Relaxed structures from a DFT study of As on Ga's site at the Ga core of the Frank partial of vacancy type in GaAs (F-43m)

They can include metastable forms and reference structures, such as a clean host or a free molecule. Learned potentials proposed many of the starting structures, and made any amorphous part.

The defect in the dipole's cell (As309Ga307, charge -2), relaxed in r2SCAN:
616
Lattice="21.3215 -21.2769 -1.8854 20.0624 21.2769 1.9412 0 0 16.0337" pbc="T T T"
As 23.977 -11.858 0.049
Ga 26.297 -11.007 0.029
As 26.306 -8.545 0.029
Ga 21.707 -7.739 0.049
Ga 28.55 -7.522 0.009
Ga 7.86 -6.64 0.046
As 21.718 -5.296 0.047
As 28.474 -5.093 0.013
Ga 24.022 -4.511 0.035
As 7.909 -4.169 0.032
Ga 30.604 -3.916 0.032
Ga 10.272 -3.615 -0.033
Ga 3.346 -2.956 0.032
As 24.183 -2.086 0.033
Ga 26.518 -1.255 0.015
As 3.498 -0.47 0.043
As 37.722 -0.348 0.05
As 19.111 -18.338 0.095
Ga 21.493 -17.574 0.096
As 21.588 -15.109 0.074
Ga 23.945 -14.323 0.06
Ga 16.95 -14.09 0.078
As 17.004 -11.625 0.071
Ga 19.35 -10.938 0.064
Ga 12.426 -10.399 0.081
As 19.383 -8.489 0.06
As 12.441 -7.944 0.09
As 33.089 -7.518 0.067
Ga 14.811 -7.385 0.058
Ga 35.259 -6.258 0.053
As 14.844 -4.955 0.058
Ga 17.191 -4.326 0.062
As 35.257 -3.724 0.053
Ga 37.616 -2.846 0.057
As 17.247 -1.908 0.081
Ga 19.568 -1.177 0.054
Ga 12.698 -0.593 0.089
Ga 14.959 2.113 0.211
As 12.601 1.738 0.864
Ga 9.476 7.572 1.788
As 7.36 6.188 1.939
As 14.099 7.646 1.926
As 9.533 10.024 1.875
Ga 11.705 11.295 1.935
Ga 27.461 -14.278 2.034
As 27.475 -11.777 2.039
Ga 29.686 -10.605 2.008
As 29.753 -8.146 2.026
Ga 25.149 -7.754 2.038
As 25.138 -5.311 2.044
As 4.501 -3.836 2.033
Ga 6.888 -3.163 2.034
As 20.692 -2.015 2.046
Ga 23.012 -1.261 2.02
As 7.171 -0.65 2.022
As 34.096 -0.313 2.037
Ga 4.812 0.321 2.021
Ga 31.927 1.01 2.039
As 23 1.171 2.038
Ga 25.321 1.929 2.04
As 4.969 2.822 2.01
As 32.175 3.499 2.04
Ga 7.375 3.614 2.017
Ga 34.553 4.048 2.032
As 25.318 4.342 2.021
As 18.543 4.521 2.039
Ga 27.673 4.887 2.011
Ga 20.834 5.297 2.02
As 34.658 6.534 2.018
As 27.732 7.333 2.004
As 20.849 7.738 1.991
Ga 30.101 7.871 2.022
Ga 23.166 8.471 1.995
Ga 16.341 8.582 1.964
As 30.12 10.328 2.007
As 23.188 10.918 1.983
As 16.308 11.023 1.952
Ga 25.528 11.595 1.991
Ga 18.611 11.866 1.966
As 25.56 14.046 1.98
As 18.633 14.323 1.957
Ga 20.971 15.104 1.968
As 21.039 17.565 1.96
As 22.682 -18.405 2.104
Ga 17.935 -17.491 2.098
As 25.12 -15.141 2.067
As 18.062 -15.01 2.082
Ga 20.422 -14.273 2.078
As 20.479 -11.81 2.067
As 13.542 -11.334 2.073
Ga 22.815 -11.037 2.055
Ga 15.894 -10.714 2.074
As 22.84 -8.582 2.052
As 15.918 -8.263 2.073
As 8.952 -7.566 2.058
Ga 18.267 -7.619 2.064
Ga 11.302 -6.962 2.064
Ga 31.904 -6.809 2.06
As 18.292 -5.184 2.066
As 11.317 -4.478 2.068
Ga 20.608 -4.45 2.051
Ga 27.389 -4.356 2.069
As 31.886 -4.323 2.065
Ga 13.726 -4.113 2.062
Ga 34.034 -2.952 2.051
As 27.651 -1.95 2.119
As 13.698 -1.718 2.067
Ga 16.076 -1.078 2.068
Ga 38.954 0.455 2.053
As 16.259 1.313 2.086
Ga 18.529 2.09 2.052
Ga 14 5.254 2.126
As 11.574 4.743 2.534
As 12.746 1.498 3.381
As 10.853 6.878 3.663
Ga 29.529 -1.702 3.854
Ga 12.91 8.257 3.916
As 12.908 10.681 3.944
As 15.144 14.25 3.946
As 17.495 17.6 3.949
Ga 26.277 -11.028 4.045
As 26.283 -8.573 4.045
As 12.44 -7.936 4.045
Ga 28.518 -7.573 4.033
As 28.511 -5.185 4.045
Ga 3.349 -2.96 4.03
Ga 19.543 -1.168 4.031
As 3.503 -0.475 4.001
Ga 1.164 0.397 3.997
As 30.553 0.484 4.026
Ga 35.359 0.503 4.035
Ga 21.866 2.011 4.037
Ga 15.045 2.107 4.023
As 8.555 2.617 4.045
As 35.62 3.045 4.037
Ga 3.748 3.658 3.996
As 21.922 4.448 4.03
Ga 24.234 5.181 4.036
Ga 17.438 5.343 4.043
As 31.206 6.932 4.027
Ga 33.569 7.48 4.025
As 24.275 7.614 4
As 17.443 7.776 3.988
Ga 26.618 8.255 3.987
Ga 19.74 8.583 3.997
As 26.642 10.696 3.988
As 19.749 11.033 3.977
Ga 29.012 11.25 4.007
Ga 15.134 11.771 3.957
Ga 22.075 11.793 3.984
As 22.117 14.251 3.974
Ga 24.47 14.965 3.985
Ga 17.46 15.13 3.96
Ga 19.862 18.399 3.959
As 19.973 20.877 3.951
As 19.108 -18.344 4.105
Ga 21.492 -17.582 4.108
As 21.581 -15.117 4.085
Ga 23.937 -14.335 4.075
Ga 16.936 -14.11 4.083
As 23.962 -11.872 4.062
As 16.995 -11.643 4.075
Ga 19.341 -10.95 4.071
Ga 12.429 -10.392 4.061
As 19.373 -8.502 4.067
Ga 21.697 -7.754 4.058
As 33.085 -7.489 4.061
Ga 14.805 -7.37 4.082
Ga 7.852 -6.634 4.061
Ga 35.276 -6.266 4.066
As 21.698 -5.313 4.057
As 14.829 -4.933 4.089
Ga 23.998 -4.536 4.051
Ga 17.181 -4.326 4.069
As 7.894 -4.16 4.063
Ga 30.563 -3.856 4.059
As 35.277 -3.741 4.058
Ga 37.63 -2.854 4.068
As 24.04 -2.107 4.066
As 17.23 -1.908 4.051
Ga 26.321 -1.296 4.055
Ga 12.703 -0.786 4.128
As 37.716 -0.355 4.057
Ga 8.245 0.116 4.147
As 26.389 1.105 4.057
As 19.561 1.263 4.082
As 28.738 4.086 4.051
As 15.176 4.499 4.087
Ga 31.123 4.468 4.056
Ga 10.262 -3.639 4.175
Ga 11.032 3.091 4.249
As 10.348 -1.22 4.813
Ga 28.613 1.782 4.803
Ga 9.559 7.338 5.785
As 9.597 9.882 5.827
As 7.349 6.153 5.9
As 14.004 7.509 5.95
Ga 11.696 11.301 5.937
Ga 27.495 -14.302 6.048
As 27.491 -11.799 6.035
Ga 29.722 -10.662 5.958
As 29.781 -8.193 6.003
Ga 25.149 -7.747 6.049
Ga 31.9 -6.776 6.048
As 25.152 -5.302 6.048
Ga 27.418 -4.354 6.042
As 4.465 -3.852 6.044
As 27.742 -1.937 6.033
Ga 22.896 -1.261 6.037
Ga 4.666 0.342 6.03
As 22.934 1.168 6.043
Ga 25.225 1.899 6.034
As 4.953 2.824 5.999
As 32.149 3.385 6.042
Ga 7.376 3.607 6.016
Ga 34.517 4.008 6.039
As 25.339 4.332 6.027
Ga 27.673 5.036 6.03
Ga 20.818 5.287 6.037
As 34.643 6.503 6.029
As 27.711 7.439 6.016
As 20.861 7.731 5.998
Ga 30.104 7.873 6.024
Ga 16.256 8.513 5.984
Ga 23.174 8.475 6.003
As 30.126 10.331 6.012
As 23.188 10.919 5.991
As 16.286 10.977 5.967
Ga 25.533 11.576 5.998
Ga 18.593 11.842 5.979
As 25.558 14.033 5.992
As 18.624 14.305 5.968
Ga 20.965 15.094 5.975
As 21.039 17.558 5.964
As 22.695 -18.404 6.114
Ga 17.93 -17.492 6.104
As 25.139 -15.144 6.075
As 18.057 -15.01 6.091
Ga 20.416 -14.274 6.086
As 20.475 -11.811 6.076
As 13.527 -11.318 6.077
Ga 22.811 -11.036 6.066
Ga 15.888 -10.732 6.078
As 22.839 -8.58 6.061
As 15.913 -8.287 6.074
As 8.966 -7.571 6.061
Ga 18.258 -7.63 6.071
Ga 11.351 -7.089 6.076
As 18.274 -5.197 6.071
As 11.402 -4.661 6.082
Ga 20.586 -4.462 6.058
As 31.892 -4.271 6.06
Ga 13.738 -4.01 6.096
Ga 6.83 -3.164 6.065
Ga 34.072 -2.964 6.068
As 20.599 -2.027 6.055
As 13.848 -1.566 6.136
Ga 16.198 -1.036 6.077
As 6.923 -0.634 6.084
As 34.131 -0.348 6.053
Ga 38.96 0.449 6.063
Ga 31.912 0.825 6.058
As 16.059 1.366 6.128
Ga 18.393 2.106 6.073
As 18.515 4.533 6.067
Ga 13.908 5.064 6.079
As 12.108 3.428 6.386
As 10.379 -1.184 7.34
Ga 28.601 1.782 7.284
As 10.704 6.867 7.843
Ga 12.837 8.197 7.942
As 12.878 10.655 7.949
Ga 26.29 -11.029 8.043
As 26.294 -8.576 8.045
Ga 28.546 -7.608 8.02
As 28.53 -5.21 8.019
Ga 23.99 -4.536 8.041
As 7.91 -4.169 8.049
Ga 10.273 -3.614 7.984
Ga 3.348 -2.957 8.05
As 24.02 -2.108 8.012
Ga 26.301 -1.302 7.997
Ga 8.333 0.213 7.962
Ga 1.166 0.398 8.035
As 26.375 1.101 8.014
As 19.565 1.259 8.049
As 8.585 2.826 8.045
As 35.615 3.04 8.043
Ga 3.769 3.657 8.004
As 28.729 4.089 8.017
As 21.926 4.449 8.039
Ga 31.12 4.447 8.033
Ga 24.234 5.185 8.015
As 31.203 6.918 8.024
Ga 33.56 7.49 8.024
As 24.271 7.617 8.014
As 17.454 7.777 7.985
Ga 26.614 8.259 8.037
Ga 19.749 8.579 7.994
As 26.638 10.697 8.015
As 19.751 11.028 7.985
Ga 29.006 11.25 8.01
Ga 15.112 11.756 7.963
Ga 22.075 11.788 7.994
As 15.141 14.24 7.962
As 22.108 14.244 7.984
Ga 24.457 14.953 7.99
Ga 17.459 15.126 7.97
As 17.502 17.598 7.961
Ga 19.873 18.401 7.969
As 19.998 20.88 7.958
As 19.113 -18.34 8.106
Ga 21.494 -17.576 8.109
As 21.586 -15.113 8.088
Ga 23.941 -14.33 8.075
Ga 16.941 -14.1 8.094
As 23.971 -11.869 8.064
As 16.996 -11.635 8.086
Ga 19.342 -10.947 8.08
Ga 12.424 -10.4 8.093
As 19.371 -8.5 8.075
As 12.438 -7.945 8.105
Ga 21.693 -7.753 8.064
Ga 14.807 -7.389 8.074
As 33.062 -7.447 8.071
Ga 7.86 -6.64 8.062
Ga 35.269 -6.26 8.079
As 21.691 -5.313 8.059
As 14.837 -4.958 8.074
Ga 17.182 -4.329 8.079
Ga 30.562 -3.845 8.057
As 35.278 -3.737 8.086
Ga 37.632 -2.854 8.08
As 17.221 -1.911 8.101
Ga 19.529 -1.172 8.079
Ga 12.702 -0.594 8.108
As 3.501 -0.471 8.059
As 37.714 -0.355 8.068
As 30.531 0.477 8.076
Ga 35.352 0.502 8.068
Ga 21.868 2.013 8.051
As 15.123 4.508 8.119
Ga 17.397 5.345 8.079
Ga 29.493 -1.705 8.191
Ga 14.962 2.106 8.231
Ga 10.732 4.364 8.157
As 12.603 1.737 8.883
Ga 9.477 7.576 9.806
As 27.62 -1.966 9.925
As 14.105 7.638 9.939
As 9.535 10.031 9.896
Ga 11.688 11.344 9.939
Ga 29.689 -10.608 10.035
As 29.763 -8.151 10.048
Ga 25.147 -7.757 10.049
As 25.137 -5.316 10.038
Ga 27.396 -4.378 9.996
Ga 22.965 -1.254 10.041
As 7.173 -0.65 10.039
Ga 4.813 0.321 10.038
Ga 25.317 1.936 10.032
As 4.969 2.823 10.027
Ga 7.375 3.615 10.034
Ga 34.531 4.033 10.04
As 25.309 4.348 10.034
Ga 27.66 4.903 10.048
Ga 20.836 5.297 10.045
As 7.361 6.19 9.956
As 34.646 6.522 10.028
As 27.728 7.345 10.026
As 20.85 7.739 10.013
Ga 30.1 7.87 10.02
Ga 23.167 8.473 10.018
Ga 16.344 8.583 9.983
As 30.118 10.327 10.014
As 23.188 10.918 10.003
As 16.309 11.025 9.974
Ga 25.529 11.594 10.011
Ga 18.614 11.865 9.985
As 25.56 14.046 9.998
As 18.634 14.322 9.979
Ga 20.973 15.103 9.987
As 21.04 17.563 9.98
As 22.681 -18.403 10.12
Ga 17.95 -17.473 10.107
As 25.12 -15.142 10.083
As 18.072 -14.996 10.098
Ga 20.429 -14.267 10.093
Ga 27.461 -14.279 10.052
As 20.482 -11.806 10.083
As 27.475 -11.779 10.056
As 13.546 -11.325 10.087
Ga 22.817 -11.036 10.071
Ga 15.898 -10.708 10.089
As 22.838 -8.583 10.064
As 15.918 -8.259 10.089
As 8.953 -7.567 10.073
Ga 18.266 -7.618 10.081
Ga 11.302 -6.962 10.081
Ga 31.888 -6.747 10.083
As 18.286 -5.184 10.083
As 11.317 -4.478 10.086
Ga 20.6 -4.451 10.067
As 31.861 -4.242 10.092
Ga 13.727 -4.114 10.082
As 4.501 -3.836 10.052
Ga 6.889 -3.164 10.052
Ga 34.049 -2.946 10.094
As 20.66 -2.015 10.065
As 13.699 -1.719 10.091
Ga 16.078 -1.08 10.1
As 34.088 -0.308 10.072
Ga 38.961 0.453 10.066
Ga 31.864 0.937 10.106
As 22.994 1.177 10.051
As 16.26 1.31 10.109
Ga 18.528 2.09 10.078
As 32.154 3.447 10.056
As 18.544 4.52 10.061
Ga 14.002 5.248 10.142
As 11.574 4.744 10.55
As 12.747 1.498 11.401
As 10.853 6.88 11.68
Ga 12.907 8.264 11.916
As 12.904 10.69 11.934
Ga 28.517 -7.528 12.032
As 33.09 -7.512 12.049
As 28.512 -5.134 12.014
Ga 24.011 -4.518 12.042
Ga 3.347 -2.959 12.048
As 24.106 -2.09 12.018
Ga 26.408 -1.266 11.984
As 3.504 -0.474 12.017
Ga 1.164 0.399 12.013
As 26.415 1.126 12.036
Ga 15.046 2.106 12.044
As 35.64 3.083 12.04
Ga 3.748 3.658 12.013
Ga 31.132 4.512 12.041
As 31.209 6.964 12.028
Ga 33.577 7.493 12.035
As 24.278 7.609 12.021
As 17.444 7.777 12.007
Ga 26.621 8.253 12.015
Ga 19.741 8.583 12.018
As 26.643 10.694 12.01
As 19.749 11.033 11.997
Ga 29.013 11.249 12.019
Ga 15.131 11.778 11.977
Ga 22.076 11.793 12.004
As 15.139 14.257 11.978
As 22.117 14.251 11.994
Ga 24.47 14.965 12.003
Ga 17.456 15.132 11.98
As 17.492 17.602 11.978
Ga 19.861 18.399 11.98
As 19.979 20.877 11.963
As 19.111 -18.335 12.12
Ga 21.493 -17.577 12.124
As 21.585 -15.112 12.102
Ga 23.94 -14.331 12.091
Ga 16.967 -14.074 12.101
As 23.966 -11.867 12.078
As 17.013 -11.615 12.092
Ga 26.279 -11.018 12.059
Ga 19.357 -10.932 12.088
Ga 12.433 -10.388 12.078
As 26.289 -8.561 12.057
As 19.385 -8.486 12.083
As 12.443 -7.933 12.062
Ga 21.708 -7.741 12.071
Ga 14.809 -7.366 12.1
Ga 7.853 -6.636 12.078
Ga 35.256 -6.236 12.092
As 21.711 -5.3 12.066
As 14.834 -4.93 12.109
Ga 17.187 -4.324 12.091
As 7.894 -4.162 12.081
Ga 30.562 -3.785 12.118
As 35.234 -3.705 12.131
Ga 37.598 -2.848 12.086
As 17.246 -1.906 12.084
Ga 19.565 -1.171 12.074
Ga 12.703 -0.786 12.15
As 37.732 -0.348 12.065
Ga 35.397 0.552 12.054
As 19.569 1.261 12.105
Ga 21.876 2.006 12.061
As 8.554 2.617 12.062
As 28.756 4.085 12.068
As 21.926 4.444 12.054
As 15.177 4.497 12.105
Ga 24.239 5.174 12.06
Ga 17.439 5.343 12.063
Ga 10.262 -3.64 12.192
Ga 8.245 0.116 12.164
As 30.603 0.458 12.161
Ga 11.03 3.092 12.265
As 10.347 -1.221 12.831
Ga 28.652 1.767 12.786
Ga 30.015 -1.706 13.182
Ga 9.559 7.337 13.805
As 7.348 6.153 13.919
As 9.594 9.879 13.854
Ga 11.699 11.287 13.93
Ga 29.703 -10.659 13.98
As 29.742 -8.195 14.02
Ga 27.379 -4.351 14.001
As 27.626 -1.945 13.962
As 34.167 -0.256 14.035
Ga 4.664 0.342 14.048
Ga 25.253 1.881 14.038
As 4.951 2.825 14.017
Ga 7.375 3.607 14.034
As 32.215 3.578 14.049
As 25.358 4.318 14.045
As 34.679 6.56 14.044
As 27.719 7.422 14.039
As 13.999 7.516 13.955
As 20.863 7.729 14.017
Ga 30.106 7.885 14.037
Ga 16.253 8.515 13.999
Ga 23.177 8.47 14.023
As 30.128 10.34 14.027
As 23.19 10.915 14.01
As 16.283 10.978 13.984
Ga 25.534 11.576 14.017
Ga 18.59 11.845 13.996
As 25.559 14.033 14.01
As 18.622 14.308 13.986
Ga 20.963 15.096 13.993
As 21.037 17.559 13.984
As 22.692 -18.402 14.133
Ga 17.941 -17.479 14.123
As 25.137 -15.143 14.093
As 18.068 -14.997 14.108
Ga 20.425 -14.267 14.104
Ga 27.492 -14.303 14.066
As 20.481 -11.804 14.094
As 27.483 -11.799 14.053
As 13.537 -11.303 14.097
Ga 22.815 -11.031 14.083
Ga 15.899 -10.718 14.097
As 22.84 -8.577 14.077
As 15.924 -8.275 14.093
Ga 25.148 -7.747 14.06
As 8.967 -7.573 14.08
Ga 18.27 -7.619 14.09
Ga 11.352 -7.089 14.094
Ga 31.911 -6.932 14.072
As 25.133 -5.306 14.053
As 18.293 -5.186 14.09
As 11.404 -4.661 14.1
Ga 20.61 -4.453 14.076
As 31.933 -4.504 14.05
Ga 13.74 -4.009 14.115
As 4.465 -3.851 14.06
Ga 6.83 -3.165 14.082
As 20.687 -2.021 14.079
Ga 23.021 -1.276 14.061
Ga 16.203 -1.036 14.101
As 6.921 -0.634 14.1
Ga 38.965 0.456 14.075
Ga 32.025 1.109 14.059
As 22.962 1.157 14.058
As 16.062 1.366 14.148
Ga 18.398 2.105 14.093
Ga 34.588 4.083 14.051
As 18.516 4.532 14.086
Ga 27.698 5.011 14.059
Ga 13.904 5.07 14.09
Ga 20.82 5.285 14.057
Ga 33.924 -2.9 14.153
As 13.851 -1.565 14.156
As 12.108 3.431 14.4
As 31.237 -1.719 15.338
Ga 28.623 1.721 15.263
As 10.377 -1.185 15.357
As 10.706 6.862 15.86
Ga 8.331 0.213 15.979
As 30.662 0.513 16.049
Ga 3.767 3.658 16.023
As 28.775 4.04 16.035
Ga 24.244 5.17 16.031
Ga 33.575 7.508 16.046
As 24.277 7.607 16.031
As 17.451 7.777 15.999
Ga 12.838 8.195 15.953
Ga 19.746 8.581 16.009
As 12.877 10.65 15.954
As 26.639 10.693 16.032
As 19.75 11.029 16
Ga 29.008 11.247 16.031
Ga 15.107 11.759 15.978
Ga 22.074 11.789 16.009
As 15.134 14.244 15.974
As 22.108 14.245 16
Ga 24.456 14.955 16.007
Ga 17.452 15.134 15.986
As 17.491 17.606 15.974
Ga 19.864 18.403 15.985
As 20 20.882 15.974
Ga 1.161 0.4 16.053
Ga 35.372 0.526 16.059
As 26.401 1.129 16.051
As 19.579 1.255 16.063
Ga 21.885 2.004 16.064
As 8.585 2.825 16.062
As 35.63 3.067 16.063
As 21.933 4.442 16.054
As 15.117 4.515 16.133
Ga 31.143 4.513 16.06
Ga 17.394 5.347 16.093
As 31.209 6.965 16.05
Ga 26.619 8.255 16.053
Ga 10.732 4.36 16.175
